Relaxed structures: amorphous Al55Ti30Y15 oxide

A learned potential made each cell by melting and quenching, and DFT then relaxed it at 0 K.

A cell of the glass, with its volume free (Al20O61Ti11Y6), relaxed in r2SCAN+rVV10:
98
Lattice="10.3103 0 0 0 10.3103 0 0 0 10.3103" pbc="T T T"
O 6.772 1.745 0.033
O 4.018 8.167 0.04
O 5.879 4.731 0.117
Al 5.707 8.461 0.193
Al 10.135 3.272 0.275
O 6.914 7.175 0.321
O 4.036 0.842 0.427
O 1.524 9.778 0.405
Al 2.391 4.968 0.578
Ti 7.412 5.308 0.739
O 3.234 3.384 0.802
Ti 2.514 8.044 0.93
O 9.101 0.087 1.046
Al 5.589 0.903 1.069
O 8.76 3.853 1.243
O 0.59 1.984 1.301
O 9.234 6.573 1.347
O 6.386 9.679 1.28
Al 0.459 0.085 1.676
O 2.683 6.313 1.708
Y 8.179 1.953 2.287
Al 4.106 3.027 2.33
Y 8.21 8.521 2.254
O 5.648 2.073 2.432
O 0.275 8.664 2.38
O 1.456 4.348 2.558
O 7.149 5.299 2.603
O 2.92 8.655 2.656
Al 1.201 2.609 2.883
O 4.28 4.612 3.046
O 5.713 7.642 2.984
Y 9.687 5.257 3.071
O 2.904 2.152 3.276
O 1.104 0.524 3.444
O 8.617 0.093 3.494
Ti 5.638 5.864 3.451
O 9.871 2.795 3.559
Al 2.622 5.418 3.585
Ti 1.314 8.305 3.827
O 4.597 0.037 3.858
Al 4.387 8.501 3.915
O 1.157 6.548 4.009
Al 2.892 0.574 4.162
O 8.408 7.346 4.187
O 7.466 2.639 4.318
Ti 5.921 1.509 4.438
O 3.905 6.639 4.457
Al 9.952 0.273 4.577
O 2.865 8.961 4.954
O 2.307 4.475 5.142
Al 8.999 3.024 5.17
O 9.704 4.726 5.195
O 6.268 5.77 5.208
O 0.212 9.037 5.216
O 6.75 0.221 5.402
O 4.889 2.439 5.414
Ti 7.375 7.264 5.591
O 5.629 8.2 5.737
O 9.828 1.494 5.808
O 2.542 0.9 5.905
Al 0.895 4.942 6.087
Ti 4.608 6.467 6.269
Y 3.193 2.943 6.652
Ti 3.073 9.539 6.729
O 8.756 3.29 6.973
O 4.233 4.907 7.032
O 8.286 6.295 6.999
O 7.873 8.632 6.988
Ti 6.309 9.861 6.966
O 1.044 3.505 7.193
O 1.027 6.298 7.249
O 3.45 7.502 7.244
Y 10.142 8.236 7.219
O 4.544 10.197 7.438
Ti 10.166 2.174 7.598
O 6.951 1.07 7.839
Al 8.071 4.68 7.761
O 1.803 9.152 7.958
O 6.549 3.956 8.116
O 5.876 6.461 8.12
O 10.069 0.193 8.198
Al 2.383 6.624 8.405
Ti 7.435 7.331 8.625
Al 6.215 2.372 8.748
O 4.47 2.814 8.699
Al 5.021 4.863 8.748
O 1.969 1.659 8.834
O 6.5 8.993 8.976
Al 1.305 0.068 9.101
O 9.199 7.921 9.221
O 9.409 2.395 9.274
O 3.309 5.408 9.341
O 8.514 5.468 9.333
Y 8.246 0.154 9.428
O 1.383 7.18 9.817
Al 3.323 2.12 9.859
Al 10.025 6.429 10.072
O 0.704 4.761 10.252

A cell of the glass, with its volume free (Al21O61Ti11Y5), relaxed in r2SCAN+rVV10:
98
Lattice="10.3794 0 0 0 10.3794 0 0 0 10.3794" pbc="T T T"
Al 5.202 4.744 0.01
Y 1.321 6.241 0.028
Y 4.141 8.547 0.064
O 9.508 5.792 0.156
O 8.139 2.595 0.365
O 2.199 9.892 0.437
O 4.773 0.391 0.455
O 6.909 5.188 0.517
Ti 6.231 1.514 0.604
Al 3.123 0.988 0.711
Ti 9.182 7.917 0.735
O 8.915 9.656 0.703
O 0.269 2.986 0.944
Ti 9.266 1.025 1.023
Al 6.571 6.904 0.999
O 2.729 7.281 1.435
O 4.489 4.995 1.64
Y 8.637 4.367 1.713
O 1.834 4.799 1.849
O 5.474 8.013 1.846
O 7.433 0.816 1.864
O 2.778 1.888 2.176
Al 1.514 3.094 2.238
O 7.963 7 2.155
O 0.027 0.716 2.373
O 5.33 2.458 2.439
O 10.321 7.751 2.354
Ti 3.067 5.946 2.655
O 3.607 9.92 2.711
Y 1.511 9.271 2.788
Al 5.257 4.183 3.015
O 6.928 4.54 3.244
Ti 4.298 1.215 3.395
O 8.726 2.501 3.443
Al 9.143 6.954 3.468
Ti 4.919 8.702 3.481
O 5.788 0.074 3.64
Al 7.348 1.007 3.637
O 9.583 5.234 3.59
O 0.887 2.986 3.863
O 3.467 7.53 3.896
Al 10.189 1.331 4.144
O 4.272 5.105 4.14
O 1.86 5.78 4.307
Al 7.692 3.55 4.428
O 1.197 0.136 4.508
Al 0.571 4.626 4.505
O 8.626 0.21 4.557
O 6.624 2.195 4.839
O 3.992 1.929 5.011
O 5.879 8.125 4.959
O 8.924 7.565 5.063
Al 3.344 6.245 5.262
O 3.874 9.826 5.48
O 10.085 1.648 5.992
O 8.082 4.201 5.986
Y 2.24 0.895 6.248
Al 5.482 1.719 6.181
O 0.345 4.323 6.242
Al 8.486 0.543 6.289
Ti 5.106 8.963 6.351
O 6.437 0.14 6.542
O 3.648 7.607 6.623
Al 9.418 3.142 6.759
O 3.042 5.366 6.789
Ti 9.292 7.729 6.795
O 0.699 7.455 6.873
O 5.458 3.254 7.108
Al 6.711 4.521 7.1
O 5.797 6.014 7.144
O 8.011 1.968 7.262
Al 1.719 4.422 7.336
O 8.556 9.478 7.435
O 2.301 2.771 7.493
Al 2.148 8.096 7.518
O 4.297 1.159 7.585
O 8.567 6.479 7.797
O 1.785 9.772 7.95
Ti 4.34 6.283 8.129
Al 6.918 9.894 8.222
O 5.482 8.852 8.328
Ti 4.036 2.694 8.446
O 9.766 3.05 8.52
O 7.48 4.261 8.658
Al 8.009 2.528 8.949
O 4.06 4.639 8.975
O 2.792 7.358 8.995
O 1.333 4.562 9.057
O 7.076 0.847 9.383
Al 8.096 5.834 9.382
Al 0.956 9.782 9.535
Ti 0.865 2.789 9.586
O 0.066 0.907 9.79
O 2.676 2.151 9.865
O 0.265 8.182 9.887
O 5.144 6.596 9.968
O 5.364 2.93 10.09
O 7.631 7.534 10.061

A cell of the glass, with its volume free (Al20O61Ti11Y6), relaxed in r2SCAN+rVV10:
98
Lattice="10.3697 0 0 0 10.3697 0 0 0 10.3697" pbc="T T T"
O 5.197 0.803 0.13
O 8.352 4.392 0.241
O 3.085 5.419 0.246
O 1.132 9.182 0.431
Ti 3.953 7.125 0.881
O 9.029 0.211 1.003
O 5.611 6.426 1.117
O 4.395 8.951 1.124
O 2.659 0.864 1.247
O 10.13 2.782 1.286
Al 3.919 4.092 1.25
O 8.573 8.03 1.35
O 0.168 5.459 1.406
Al 4.263 0.203 1.728
O 2.256 3.578 1.739
O 5.553 3.63 1.677
O 7.649 2.309 1.766
Ti 9.189 4.423 1.885
O 2.368 7.198 1.942
Al 1.859 5.43 1.971
Ti 9.232 1.37 2.291
O 7.93 5.742 2.381
Al 1.932 2.018 2.468
Y 1.283 9.134 2.637
Al 6.229 2.441 2.783
O 3.843 5.237 2.751
O 0.587 0.968 2.936
O 5.178 1.056 2.978
Ti 8.482 7.499 3.112
Y 5.987 5.531 3.376
O 3.251 9.759 3.457
O 9.392 3.616 3.692
O 9.544 9.035 3.734
O 1.475 5.256 3.811
O 6.89 7.628 3.899
O 2.878 2.057 3.974
O 8.367 1.21 4.067
O 6.615 3.431 4.185
O 9.569 6.47 4.334
Al 3.13 5.531 4.365
Al 4.06 0.722 4.451
O 1.595 8.174 4.667
O 4.103 6.978 4.756
Ti 0.012 4.674 4.941
Al 3.297 8.588 4.941
Al 8.121 2.866 4.962
Ti 9.025 10.148 5.187
O 4.857 9.679 5.32
O 3.534 4.197 5.405
Al 0.226 7.447 5.416
O 4.909 1.795 5.691
Ti 2.553 2.577 5.823
O 0.931 3.284 5.766
O 6.341 5.592 5.859
Y 5.963 7.853 5.925
O 2.601 0.644 6.036
O 8.741 4.264 6.026
O 7.461 9.668 6.125
O 9.881 0.825 6.343
O 0.673 5.963 6.34
O 9.665 8.515 6.409
O 7.519 1.926 6.458
Ti 5.998 0.663 6.664
Y 5.201 3.842 6.756
O 3.114 8.386 6.867
Ti 7.745 5.439 7.235
Al 2.481 9.981 7.412
Al 8.78 1.318 7.631
O 7.345 7.316 7.584
O 3.231 2.827 7.729
Al 8.45 8.718 7.671
O 5.493 9.664 7.847
O 3.686 5.475 7.866
Al 0.459 5.683 8.057
Al 3.131 7.099 8.09
O 5.713 1.924 8.173
O 6.664 4.595 8.408
O 9.156 5.656 8.431
O 1.068 9.768 8.391
O 8.293 10.279 8.59
O 1.446 7.003 8.71
O 3.284 0.243 8.941
O 8.854 2.528 8.877
O 1.158 4.313 8.912
Al 4.169 1.775 9.03
Al 2.971 4.306 8.991
O 9.255 8.146 9.276
Al 0.608 8.393 9.343
O 4.072 7.783 9.405
O 1.011 1.768 9.609
Ti 5.172 9.401 9.656
Ti 10.312 3.104 9.813
Al 1.797 0.269 10.033
O 4.095 3.26 9.986
Y 6.796 2.897 10.07
O 6.759 8.713 10.077
Al 8.398 9.359 10.341
Y 7.627 6.503 10.356

A cell of the glass, with its volume free (Al21O63Ti12Y5), relaxed in r2SCAN+rVV10:
101
Lattice="10.4447 0 0 0 10.4447 0 0 0 10.4447" pbc="T T T"
O 8.739 8.211 0.02
Y 4.927 4.583 0.15
O 7.307 5.786 0.249
O 0.967 2.271 0.369
Ti 6.919 7.588 0.621
O 8.81 0.576 0.781
O 8.483 3.103 0.848
O 5.174 6.875 0.773
Al 7.135 1.824 0.911
O 10.045 5.219 1.028
Al 9.825 1.981 1.143
Al 2.622 2.687 1.195
O 2.91 4.474 1.254
O 6.146 0.252 1.405
O 3.406 1.141 1.459
O 5.694 3.007 1.489
Ti 9.419 9.356 1.45
O 0.7 9.605 1.562
O 1.829 6.622 2.061
O 7.168 8.295 2.352
Al 9.798 5.927 2.634
O 9.919 7.704 2.586
Al 1.295 8.191 2.68
Al 2.234 5.053 2.821
O 9.954 1.946 2.881
O 2.105 2.931 2.904
O 2.891 8.923 2.873
O 7.296 1.708 2.969
Ti 6.697 10.191 3.052
Al 5.827 2.739 3.204
O 8.177 5.72 3.316
O 8.86 10.033 3.255
Y 3.028 0.613 3.484
O 0.523 4.868 3.453
O 5.315 6.89 3.581
Al 7.148 7.098 3.821
Al 4.164 8.197 3.78
O 5.165 9.662 3.816
Ti 0.613 2.999 3.955
O 6.147 4.195 4.078
O 3.297 5.063 4.237
O 4.642 2.021 4.271
Ti 8.723 1.248 4.404
Al 5.028 5.471 4.634
O 0.86 8.353 4.57
Al 9.671 9.046 4.565
O 1.262 1.3 4.658
O 9.06 3.022 4.917
O 8.246 8.071 4.907
O 7.131 0.492 5.013
Ti 7.876 4.513 5.005
O 3.458 8.041 5.389
O 6.708 6.196 5.461
O 9.656 0.047 5.647
O 1.174 3.582 5.675
O 9.236 5.544 5.786
O 3.321 0.539 6.009
Al 4.468 1.955 6.035
Al 2.744 4.659 5.996
Al 1.564 7.644 6.115
Al 1.799 1.841 6.229
O 4.529 5.146 6.332
Al 8.634 7.085 6.314
Al 3.823 9.353 6.509
O 7.208 4.043 6.636
O 1.722 5.966 6.556
O 3.181 2.96 6.699
Al 6.875 0.413 6.804
O 10.176 7.808 6.943
O 5.769 1.804 7.135
O 5.482 9.591 7.088
Y 10.202 4.283 7.296
Ti 6.034 5.559 7.32
O 8.218 1.579 7.353
O 2.318 8.803 7.378
Al 9.496 0.366 7.456
O 0.597 1.782 7.561
O 7.948 9.593 7.603
O 7.683 7.007 7.788
O 5.23 7.19 7.988
Al 6.605 8.458 8.005
Al 7.062 2.8 8.158
O 5.929 4.349 8.66
O 10.421 9.868 8.674
O 2.627 0.659 8.818
O 8.606 3.711 8.772
O 1.36 4.101 8.79
Ti 9.777 7.808 8.839
O 9.85 5.953 9.022
Ti 1.794 9.482 8.996
Ti 1.8 2.403 9.088
O 3.458 6.033 9.499
O 6.521 1.835 9.667
Ti 4.38 7.535 9.666
O 0.98 7.841 9.661
O 6.185 8.683 9.758
O 3.447 2.771 9.923
O 3.415 9.038 9.99
Y 4.589 0.694 10.141
Ti 8.712 4.723 10.281
Y 1.45 5.793 10.305

A cell of the glass, with its volume free (Al20O61Ti11Y6), relaxed in r2SCAN+rVV10:
98
Lattice="10.4034 0 0 0 10.4034 0 0 0 10.4034" pbc="T T T"
O 9.599 6.631 0.01
Y 6.038 1.377 0.208
Al 2.664 6.492 0.227
O 4.141 5.657 0.647
Al 1.353 9.35 0.584
O 7.642 8.409 0.691
O 7.035 5.65 0.819
Ti 3.067 1.758 1.033
O 4.896 8.443 1.032
Y 9.903 1.924 1.074
O 7.83 0.747 1.239
O 1.597 7.556 1.203
O 10.215 9.952 1.18
O 9.708 4.181 1.361
Ti 5.583 6.655 1.426
O 4.331 0.606 1.518
Ti 10.384 5.844 1.544
Al 8.578 9.574 1.531
O 1.431 1.84 2.015
O 6.313 2.632 2.361
O 2.469 9.434 2.409
O 3.447 3.076 2.544
Y 7.873 4.515 2.634
Ti 4.228 9.386 2.673
O 9.186 6.369 2.758
O 5.412 5.12 2.864
O 8.805 2.313 2.968
O 1.423 5.791 2.963
O 6.54 7.222 3.03
Al 2.077 7.518 2.978
O 3.877 7.366 3.102
Ti 7.255 1.108 3.212
Al 4.991 3.443 3.227
O 8.006 9.635 3.189
Al 2.094 2.491 3.535
O 5.587 0.317 3.598
Al 7.491 8.236 4.09
O 0.643 3.275 4.173
Ti 5.201 6.459 4.34
O 1.141 8.052 4.375
Al 1.124 4.95 4.488
O 2.84 1.333 4.565
Ti 9.434 2.399 4.769
O 8.388 4.066 4.795
O 3.95 9.481 4.793
O 10.167 0.633 4.934
O 5.146 2.707 4.869
Al 4.538 0.939 4.975
O 7.777 1.273 4.986
O 2.642 4.56 5.205
O 5.875 5.169 5.293
O 6.161 7.936 5.287
O 8.81 8.401 5.306
Y 1.736 10.014 5.406
Al 10.308 7.449 5.451
O 10.317 5.697 5.561
O 3.929 6.81 5.852
Al 8.746 10.345 5.867
Al 5.617 3.744 6.233
Al 4.383 8.467 6.217
Ti 8.676 4.84 6.488
Al 3.225 5.374 6.596
O 7.25 9.789 6.613
O 9.462 2.701 6.695
O 7.802 6.33 6.687
O 4.805 0.857 6.755
Al 7.191 8.004 6.907
O 0.458 8.116 6.98
O 1.571 0.938 7.129
O 2.956 9.037 7.155
O 7.061 3.741 7.257
O 4.41 4.328 7.444
O 9.586 0.106 7.478
O 1.983 6.012 7.74
O 5.517 8.471 7.651
Al 6.029 10.39 7.716
Al 0.151 1.727 7.751
Al 1.956 7.916 8.087
Al 9.879 8.959 8.222
O 9.459 4.745 8.264
Y 3.21 1.114 8.368
O 1.423 3.121 8.371
O 8.315 8.133 8.422
O 7.03 1.224 8.54
Ti 8.025 2.727 8.557
Ti 0.851 4.753 8.689
O 9.618 2.049 9.29
O 0.853 8.764 9.311
O 5.03 10.205 9.278
O 3.228 7.641 9.392
Y 5.357 4.649 9.482
Al 4.873 8.396 9.484
O 5.919 6.915 9.603
O 7.062 3.32 9.976
Ti 7.936 7.07 10.007
O 4.108 2.582 10.064
O 2.189 0.47 10.317
O 1.482 5.222 10.345

A cell of the glass, with its volume free (Al21O61Ti11Y5), relaxed in r2SCAN+rVV10:
98
Lattice="10.4299 0 0 0 10.4299 0 0 0 10.4299" pbc="T T T"
Al 6.252 9.806 0.186
Al 3.081 4.116 0.33
Al 8.895 3.915 0.456
Ti 10.33 8.737 0.611
O 7.483 0.493 0.727
Al 1.456 0.699 0.678
O 4.441 3.103 0.693
O 3.309 5.817 0.763
Ti 4.831 7.007 0.926
O 6.048 8.507 1.31
O 10.333 0.206 1.384
O 7.308 3.835 1.352
Ti 1.821 6.837 1.736
O 8.74 8.704 1.658
Al 8.657 0.017 1.872
O 9.727 3.027 1.91
O 2.341 3.518 1.882
O 2.581 0.648 2.051
Ti 3.913 1.982 2.101
O 6 6.245 2.098
Al 7.406 7.652 2.27
O 0.976 8.327 2.295
O 5.515 1.325 2.374
O 8.482 6.134 2.402
O 3.458 7.571 2.44
Al 7.094 4.944 2.673
O 0.77 5.612 2.68
Ti 0.919 3.604 2.935
Al 9.067 2.343 3.494
O 8.638 0.486 3.573
Al 9.665 5.784 3.657
O 7.373 2.745 3.843
O 0.406 1.904 3.873
O 4.1 2.512 3.942
O 7.495 8.338 3.878
Y 1.386 10.314 3.851
O 4.29 5.314 4.096
Al 5.828 1.894 4.152
O 9.636 4.078 4.205
Ti 3.789 6.991 4.201
O 7.16 5.171 4.424
O 1.869 3.925 4.539
Al 7.709 9.853 4.723
Al 3.584 3.946 4.838
O 6.119 0.264 4.856
O 5.149 7.924 4.916
O 9.719 6.687 5.127
O 2.264 7.144 5.123
O 3.33 10.265 5.102
O 0.358 9.141 5.436
Al 4.904 9.551 5.42
Al 7.459 3.708 5.469
O 5.821 2.984 5.738
Y 7.425 6.959 5.701
Y 0.373 3.195 5.973
Al 0.743 7.124 6.02
O 8.666 2.419 6.161
O 1.326 1.053 6.311
O 7.857 9.177 6.342
O 3.573 4.117 6.639
Al 2.979 0.528 6.713
O 7.74 4.735 6.94
O 0.957 5.471 7.032
Ti 0.493 9.882 7.051
O 5.705 6.53 7.193
O 4.842 9.391 7.2
Al 4.962 3.094 7.256
O 4.237 1.484 7.466
Al 2.624 5.265 7.637
O 0.634 7.978 7.657
O 8.156 7.088 7.835
O 2.304 9.757 7.811
O 9.375 0.04 7.969
Ti 8.665 1.849 7.994
O 0.019 2.738 8.025
O 3.197 6.9 8.03
O 6.861 1.387 8.089
Al 8.197 8.88 8.128
Al 5.486 0.28 8.249
Ti 4.966 7.665 8.309
Ti 6.903 5.392 8.433
O 5.724 3.903 8.619
Y 9.926 6.275 8.878
O 6.593 9.166 8.947
O 2.434 4.288 9.101
Ti 2.234 8.365 9.086
Al 0.92 3.301 9.369
O 9.305 8.43 9.598
O 8.516 2.615 9.677
O 5.643 6.574 9.715
O 8.125 5.267 9.756
O 3.828 8.371 9.937
O 5.08 0.515 9.966
O 1.371 9.663 10.148
O 1.757 2.094 10.22
O 0.042 4.52 10.252
Y 6.384 2.359 10.39
O 1.083 7.206 10.396
